Relaxed structures: F-43m AlSb(110) on Pna21 LiB3O5(100)

3 cells of AlSb(110) on 2 of LiB3O5(100), with [1-1-2] along [010]; the film is strained by −2.9% and −3.2% in the plane and +2.2% along its normal. The learned potential PET-MAD placed the film on the substrate, for up to three pairs of terminations. DFT then relaxed up to 6 Å on each side of the interface, with the rest of the substrate held and the rest of the film rigid, and the same atoms of each slab alone.

The interface (33 Al, 60 B, 20 Li, 100 O and 33 Sb atoms), relaxed in r2SCAN+rVV10:
246
Lattice="0 7.3279 0 -10.336 0 0 0 0 60.48" pbc="T T F"
O -6.546 5.808 6.518
O -1.378 5.808 6.518
Li -8.003 4.88 6.743
Li -2.835 4.88 6.743
B -5.719 6.177 7.424
B -0.551 6.177 7.424
O -9.59 5.587 7.599
O -4.422 5.587 7.599
O -5.987 7.164 8.431
O -0.819 7.164 8.431
B -8.953 5.574 8.811
B -3.785 5.574 8.811
O -8.029 4.622 8.985
O -2.861 4.622 8.985
B -5.227 7.316 9.528
B -0.059 7.316 9.528
O -9.251 6.553 9.764
O -4.083 6.553 9.764
O -6.539 3.004 9.878
O -1.371 3.004 9.878
B -7.462 4.096 10.206
B -2.294 4.096 10.206
O -5.566 0.892 10.51
O -0.398 0.892 10.51
B -6.606 1.834 10.491
B -1.438 1.834 10.491
O -6.707 5.192 10.89
O -1.539 5.192 10.89
O -8.521 3.664 11.134
O -3.353 3.664 11.134
Li -7.874 6.777 11.217
Li -2.706 6.777 11.217
O -7.682 1.442 11.285
O -2.514 1.442 11.285
B -8.53 2.467 11.743
B -3.362 2.467 11.743
B -5.915 4.878 11.949
B -0.747 4.878 11.949
O -10.186 5.87 12.364
O -5.018 5.87 12.364
Li -5.172 0.508 12.605
Li -0.004 0.508 12.605
O -5.946 3.704 12.606
O -0.778 3.704 12.606
O -9.314 2.164 12.823
O -4.146 2.164 12.823
B -9.118 5.494 13.161
B -3.95 5.494 13.161
O -8.104 6.413 13.156
O -2.935 6.413 13.156
B -10.063 3.248 13.508
B -4.895 3.248 13.508
O -9.113 4.335 13.867
O -3.945 4.335 13.867
O -6.529 0.671 14.019
O -1.361 0.671 14.019
B -7.479 6.912 14.378
B -2.311 6.912 14.378
B -6.534 1.83 14.726
B -1.366 1.83 14.726
O -5.519 2.749 14.73
O -0.351 2.749 14.73
O -6.726 5.818 15.035
O -1.558 5.818 15.035
O -8.534 0.028 15.291
O -3.366 0.028 15.291
Li -7.76 4.154 15.312
Li -2.592 4.154 15.312
O -7.607 2.197 15.531
O -2.439 2.197 15.531
B -8.509 1.211 15.939
B -3.341 1.211 15.939
B -5.925 6.116 16.098
B -0.757 6.116 16.098
O -10.191 5.131 16.506
O -5.023 5.131 16.506
Li -5.176 3.174 16.725
Li -0.008 3.174 16.725
O -5.95 7.3 16.746
O -0.782 7.3 16.746
O -9.31 1.51 17.002
O -4.142 1.51 17.002
O -8.104 4.579 17.307
O -2.935 4.579 17.307
B -9.118 5.498 17.311
B -3.95 5.498 17.311
B -10.063 0.416 17.659
B -4.895 0.416 17.659
O -9.113 6.657 18.018
O -3.945 6.657 18.018
O -6.529 2.993 18.17
O -1.361 2.993 18.17
B -7.479 4.08 18.529
B -2.311 4.08 18.529
O -5.519 0.915 18.881
O -0.351 0.915 18.881
B -6.534 1.834 18.877
B -1.366 1.834 18.877
O -6.726 5.173 19.186
O -1.558 5.173 19.186
O -8.534 3.636 19.442
O -3.366 3.636 19.442
Li -7.76 6.838 19.463
Li -2.592 6.838 19.463
O -7.607 1.467 19.682
O -2.439 1.467 19.682
B -8.509 2.453 20.09
B -3.341 2.453 20.09
B -5.925 4.875 20.249
B -0.757 4.875 20.249
O -10.191 5.861 20.657
O -5.023 5.861 20.657
Li -5.176 0.49 20.876
Li -0.008 0.49 20.876
O -5.95 3.692 20.897
O -0.782 3.692 20.897
O -9.31 2.155 21.153
O -4.142 2.155 21.153
B -9.118 5.494 21.463
B -3.95 5.494 21.463
O -8.104 6.413 21.459
O -2.935 6.413 21.459
B -10.063 3.248 21.81
B -4.895 3.248 21.81
O -9.113 4.335 22.169
O -3.945 4.335 22.169
O -6.529 0.671 22.321
O -1.361 0.671 22.321
B -7.479 6.912 22.68
B -2.311 6.912 22.68
B -6.534 1.83 23.028
B -1.366 1.83 23.028
O -5.519 2.749 23.032
O -0.351 2.749 23.032
O -6.742 5.815 23.363
O -1.546 5.829 23.358
Li -7.724 4.158 23.537
O -8.536 0.036 23.585
O -3.364 0.037 23.58
Li -2.59 4.158 23.57
O -7.596 2.199 23.846
O -2.438 2.205 23.817
B -3.339 1.217 24.24
B -8.496 1.201 24.256
B -5.947 6.117 24.44
B -0.764 6.136 24.439
Li -0.026 3.138 24.905
O -10.244 5.114 24.901
O -5.101 5.089 24.898
O -5.936 7.317 25.032
Li -5.326 3.092 25.067
O -0.784 7.324 25.069
O -9.293 1.515 25.314
O -4.137 1.534 25.292
O -2.957 4.561 25.585
B -4 5.511 25.645
O -8.194 4.521 25.828
B -9.207 5.487 25.763
B -10.071 0.428 26.002
B -4.876 0.422 25.981
O -3.923 6.67 26.263
O -1.356 3.001 26.35
O -9.167 6.666 26.366
O -6.712 2.842 26.577
B -2.301 3.984 26.634
B -7.881 3.562 26.764
O -5.457 0.894 27.189
O -0.307 0.997 27.221
B -6.506 1.685 27.387
B -1.022 2.116 27.382
O -8.719 3.316 27.811
O -2.591 4.335 27.905
O -7.407 1.422 28.376
B -8.451 2.251 28.695
O -1.438 2.414 28.656
B -2.109 3.593 28.975
Li -0.374 0.871 29.566
O -9.201 2.048 29.794
O -2.333 3.945 30.234
Li -3.453 2.781 31.142
Sb -9.494 5.389 31.071
Sb -2.73 0.143 31.227
Sb -6.127 2.837 31.206
Al -8.784 2.858 31.359
Al -1.711 5.047 31.526
Al -5.238 0.475 31.863
Al -1.941 1.296 33.539
Sb -9.646 1.495 33.507
Al -8.903 6.291 33.471
Al -5.374 3.787 33.574
Sb -2.729 3.835 33.68
Sb -6.275 6.258 33.68
Al -5.382 0.165 35.849
Sb -2.761 0.193 35.813
Al -8.859 2.614 35.794
Sb -6.229 2.645 35.816
Sb -9.633 5.128 35.776
Al -1.903 5.05 35.871
Sb -9.662 1.419 38.045
Al -1.945 1.375 38.044
Al -5.39 3.818 38.044
Sb -2.772 3.861 38.045
Al -8.835 6.261 38.044
Sb -6.217 6.304 38.045
Al -5.39 0.154 40.273
Sb -2.772 0.197 40.273
Al -8.835 2.597 40.273
Sb -6.217 2.64 40.273
Al -1.945 5.039 40.273
Sb -9.662 5.083 40.273
Sb -9.662 1.419 42.502
Al -1.945 1.375 42.501
Al -5.39 3.818 42.501
Sb -2.772 3.861 42.502
Al -8.835 6.261 42.501
Sb -6.217 6.304 42.502
Al -5.39 0.154 44.73
Sb -2.772 0.197 44.73
Al -8.835 2.597 44.73
Sb -6.217 2.64 44.73
Al -1.945 5.039 44.73
Sb -9.662 5.083 44.73
Sb -9.662 1.419 46.959
Al -1.945 1.375 46.958
Al -5.39 3.818 46.958
Sb -2.772 3.861 46.959
Al -8.835 6.261 46.958
Sb -6.217 6.304 46.959
Al -5.375 0.177 49.147
Al -8.82 2.619 49.147
Al -1.93 5.062 49.147
Sb -2.752 0.226 49.215
Sb -6.198 2.668 49.215
Sb -9.643 5.111 49.215
Sb -9.666 1.417 51.346
Sb -2.775 3.859 51.346
Sb -6.22 6.302 51.346
Al -1.961 1.356 51.525
Al -5.406 3.799 51.525
Al -8.851 6.241 51.525
Al -5.098 0.588 53.072
Al -8.543 3.03 53.072
Al -1.652 5.473 53.072
Sb -2.642 0.399 53.927
Sb -6.087 2.841 53.927
Sb -9.532 5.284 53.927

The strained slab of F-43m AlSb(110) alone (33 Al and 33 Sb atoms), relaxed in r2SCAN+rVV10:
66
Lattice="0 7.3279 0 -10.336 0 0 0 0 36" pbc="T T F"
Sb -2.64 0.36 6.574
Sb -6.085 2.803 6.574
Sb -9.53 5.245 6.574
Al -5.095 0.549 7.43
Al -8.541 2.992 7.43
Al -1.65 5.434 7.43
Al -1.959 1.317 8.976
Al -5.404 3.76 8.976
Al -8.85 6.203 8.976
Sb -9.664 1.378 9.156
Sb -2.773 3.821 9.156
Sb -6.218 6.263 9.156
Sb -2.75 0.187 11.286
Sb -6.196 2.63 11.286
Sb -9.641 5.073 11.286
Al -5.373 0.138 11.355
Al -8.818 2.581 11.355
Al -1.928 5.023 11.355
Al -1.943 1.337 13.543
Sb -9.661 1.38 13.543
Al -5.388 3.779 13.543
Sb -2.77 3.822 13.543
Al -8.834 6.222 13.543
Sb -6.215 6.265 13.543
Al -5.388 0.115 15.772
Sb -2.77 0.159 15.772
Al -8.834 2.558 15.772
Sb -6.215 2.601 15.772
Sb -9.661 5.044 15.772
Al -1.943 5 15.772
Al -1.943 1.337 18
Sb -9.661 1.38 18
Al -5.388 3.779 18
Sb -2.77 3.822 18
Al -8.834 6.222 18
Sb -6.215 6.265 18
Al -5.388 0.115 20.229
Sb -2.77 0.159 20.229
Al -8.834 2.558 20.229
Sb -6.215 2.601 20.229
Sb -9.661 5.044 20.229
Al -1.943 5 20.229
Al -1.943 1.337 22.457
Sb -9.661 1.38 22.457
Al -5.388 3.779 22.457
Sb -2.77 3.822 22.457
Al -8.834 6.222 22.457
Sb -6.215 6.265 22.457
Al -5.373 0.138 24.646
Al -8.819 2.581 24.646
Al -1.928 5.023 24.646
Sb -2.751 0.187 24.714
Sb -6.196 2.63 24.714
Sb -9.641 5.072 24.714
Sb -9.664 1.378 26.845
Sb -2.773 3.82 26.845
Sb -6.218 6.263 26.845
Al -1.959 1.317 27.024
Al -5.404 3.76 27.024
Al -8.85 6.203 27.024
Al -5.096 0.549 28.57
Al -8.541 2.991 28.57
Al -1.65 5.434 28.57
Sb -2.64 0.36 29.426
Sb -6.085 2.803 29.426
Sb -9.53 5.245 29.426

The interface (33 Al, 60 B, 20 Li, 100 O and 33 Sb atoms), relaxed in r2SCAN+rVV10:
246
Lattice="0 7.3279 0 -10.336 0 0 0 0 60.48" pbc="T T F"
O -6.656 0.762 7.42
O -1.488 0.762 7.42
B -6.922 2.059 7.888
B -1.754 2.059 7.888
B -7.367 7.091 7.994
B -2.199 7.091 7.994
O -6.081 3.017 8.111
O -0.913 3.017 8.111
O -8.274 2.289 8.323
O -3.106 2.289 8.323
O -6.753 5.865 8.254
O -1.584 5.865 8.254
O -8.626 7.278 8.511
O -3.458 7.278 8.511
Li -7.58 4.109 8.646
Li -2.413 4.109 8.646
B -8.872 1.24 8.961
B -3.704 1.24 8.961
B -5.917 6.055 9.344
B -0.749 6.055 9.344
O -10.122 5.122 9.653
O -4.954 5.122 9.653
Li -5.272 3.164 9.776
Li -0.104 3.164 9.776
O -9.539 1.462 10.114
O -4.37 1.462 10.114
O -6.074 7.159 10.091
O -0.906 7.159 10.091
B -9.102 5.503 10.521
B -3.934 5.503 10.521
O -8.077 4.605 10.553
O -2.909 4.605 10.553
B -10.151 0.372 10.895
B -4.983 0.372 10.895
O -9.148 6.656 11.233
O -3.98 6.656 11.233
O -6.554 2.988 11.395
O -1.386 2.988 11.395
B -7.481 4.081 11.775
B -2.313 4.081 11.775
O -5.53 0.922 12.125
O -0.362 0.922 12.125
B -6.545 1.84 12.111
B -1.377 1.84 12.111
O -6.726 5.173 12.428
O -1.558 5.173 12.428
O -8.534 3.636 12.684
O -3.366 3.636 12.684
Li -7.76 6.838 12.705
Li -2.592 6.838 12.705
O -7.607 1.467 12.924
O -2.439 1.467 12.924
B -8.509 2.453 13.332
B -3.341 2.453 13.332
B -5.925 4.875 13.491
B -0.757 4.875 13.491
O -10.191 5.861 13.9
O -5.023 5.861 13.9
Li -5.176 0.49 14.118
Li -0.008 0.49 14.118
O -5.95 3.692 14.139
O -0.782 3.692 14.139
O -9.31 2.155 14.395
O -4.142 2.155 14.395
B -9.118 5.494 14.705
B -3.95 5.494 14.705
O -8.104 6.413 14.701
O -2.935 6.413 14.701
B -10.063 3.248 15.052
B -4.895 3.248 15.052
O -9.113 4.335 15.411
O -3.945 4.335 15.411
O -6.529 0.671 15.564
O -1.361 0.671 15.564
B -7.479 6.912 15.922
B -2.311 6.912 15.922
B -6.534 1.83 16.27
B -1.366 1.83 16.27
O -5.519 2.749 16.274
O -0.351 2.749 16.274
O -6.726 5.818 16.579
O -1.558 5.818 16.579
O -8.534 0.028 16.835
O -3.366 0.028 16.835
Li -7.76 4.154 16.857
Li -2.592 4.154 16.857
O -7.607 2.197 17.075
O -2.439 2.197 17.075
B -8.509 1.211 17.484
B -3.341 1.211 17.484
B -5.925 6.116 17.642
B -0.757 6.116 17.642
O -10.191 5.131 18.051
O -5.023 5.131 18.051
Li -5.176 3.174 18.269
Li -0.008 3.174 18.269
O -5.95 7.3 18.29
O -0.782 7.3 18.29
O -9.31 1.51 18.546
O -4.142 1.51 18.546
O -8.104 4.579 18.852
O -2.935 4.579 18.852
B -9.118 5.498 18.856
B -3.95 5.498 18.856
B -10.063 0.416 19.203
B -4.895 0.416 19.203
O -9.113 6.657 19.562
O -3.945 6.657 19.562
O -6.529 2.993 19.715
O -1.361 2.993 19.715
B -7.479 4.08 20.073
B -2.311 4.08 20.073
O -5.519 0.915 20.425
O -0.351 0.915 20.425
B -6.534 1.834 20.421
B -1.366 1.834 20.421
O -6.726 5.173 20.73
O -1.558 5.173 20.73
O -8.534 3.636 20.987
O -3.366 3.636 20.987
Li -7.76 6.838 21.008
Li -2.592 6.838 21.008
O -7.607 1.467 21.226
O -2.439 1.467 21.226
B -8.509 2.453 21.634
B -3.341 2.453 21.634
B -5.925 4.875 21.793
B -0.757 4.875 21.793
O -10.191 5.861 22.202
O -5.023 5.861 22.202
Li -5.176 0.49 22.42
Li -0.008 0.49 22.42
O -5.95 3.692 22.441
O -0.782 3.692 22.441
O -9.305 2.155 22.698
O -4.141 2.15 22.686
B -9.131 5.484 23.042
B -3.959 5.486 23.001
O -2.951 6.417 22.983
O -8.105 6.389 23.077
B -10.07 3.233 23.359
B -4.904 3.235 23.353
O -3.94 4.327 23.7
O -9.154 4.33 23.751
O -1.406 0.657 23.911
O -6.525 0.612 23.976
B -2.43 6.968 24.221
B -7.51 6.889 24.317
O -0.386 2.743 24.542
B -1.361 1.816 24.625
O -5.496 2.717 24.556
B -6.479 1.797 24.657
Li -2.236 4.046 24.698
O -3.527 0.18 25.017
O -1.844 5.858 24.993
O -6.873 5.752 25.073
O -8.584 0.088 25.156
O -2.428 2.236 25.443
Li -7.994 4.087 25.429
O -7.491 2.155 25.568
B -3.39 1.305 25.738
B -8.451 1.22 25.872
B -1.085 6.067 26.092
B -6.145 5.962 26.191
O -0.865 0.032 26.557
O -0.45 5 26.634
O -5.966 7.252 26.677
O -4.175 1.45 26.877
O -5.483 4.938 26.862
O -9.29 1.398 26.964
B -9.974 0.188 27.144
B -4.72 0.195 27.184
O -8.605 4.281 27.231
B -9.534 5.199 27.253
Li -5.129 3.04 27.507
O -9.324 6.504 27.747
O -3.98 6.545 27.778
B -4.532 5.289 27.85
Li -9.325 2.89 28.135
O -4.176 4.327 28.7
Sb -0.821 3.732 30.151
Sb -7.54 6.117 30.241
Sb -4.232 1.319 30.283
Al -3.487 3.835 30.3
Al -10.046 5.96 30.931
Al -6.67 1.086 31.074
Al -0.126 2.741 32.543
Al -3.54 0.253 32.596
Sb -4.258 5.06 32.565
Al -6.873 5.182 32.637
Sb -0.897 0.224 32.659
Sb -7.837 2.723 32.729
Al -3.503 3.926 34.847
Sb -0.885 3.864 34.844
Sb -4.321 1.427 34.855
Al -6.947 1.476 34.901
Sb -7.764 6.313 34.869
Al -0.053 6.358 34.885
Sb -0.884 0.217 37.095
Al -3.502 0.26 37.095
Sb -7.775 2.66 37.095
Al -0.057 2.703 37.095
Al -6.948 5.146 37.095
Sb -4.33 5.102 37.095
Sb -4.33 1.438 39.324
Al -6.948 1.482 39.324
Al -3.502 3.924 39.324
Sb -0.884 3.881 39.324
Sb -7.775 6.324 39.324
Al -0.057 6.367 39.324
Sb -0.884 0.217 41.552
Al -3.502 0.26 41.552
Sb -7.775 2.66 41.552
Al -0.057 2.703 41.552
Al -6.948 5.146 41.552
Sb -4.33 5.102 41.552
Sb -4.33 1.438 43.781
Al -6.948 1.482 43.781
Al -3.502 3.924 43.781
Sb -0.884 3.881 43.781
Sb -7.775 6.324 43.781
Al -0.057 6.367 43.781
Sb -0.884 0.217 46.009
Al -3.502 0.26 46.009
Sb -7.775 2.66 46.009
Al -0.057 2.703 46.009
Al -6.948 5.146 46.009
Sb -4.33 5.102 46.009
Al -6.933 1.459 48.198
Al -3.487 3.901 48.198
Al -0.042 6.344 48.198
Sb -4.31 1.41 48.266
Sb -0.865 3.853 48.266
Sb -7.755 6.295 48.266
Sb -0.887 0.219 50.397
Sb -7.778 2.662 50.397
Sb -4.333 5.104 50.397
Al -3.518 0.28 50.576
Al -0.073 2.722 50.576
Al -6.964 5.165 50.576
Al -6.655 1.048 52.122
Al -3.21 3.491 52.122
Al -10.1 5.933 52.122
Sb -4.199 1.237 52.978
Sb -0.754 3.68 52.978
Sb -7.645 6.122 52.978
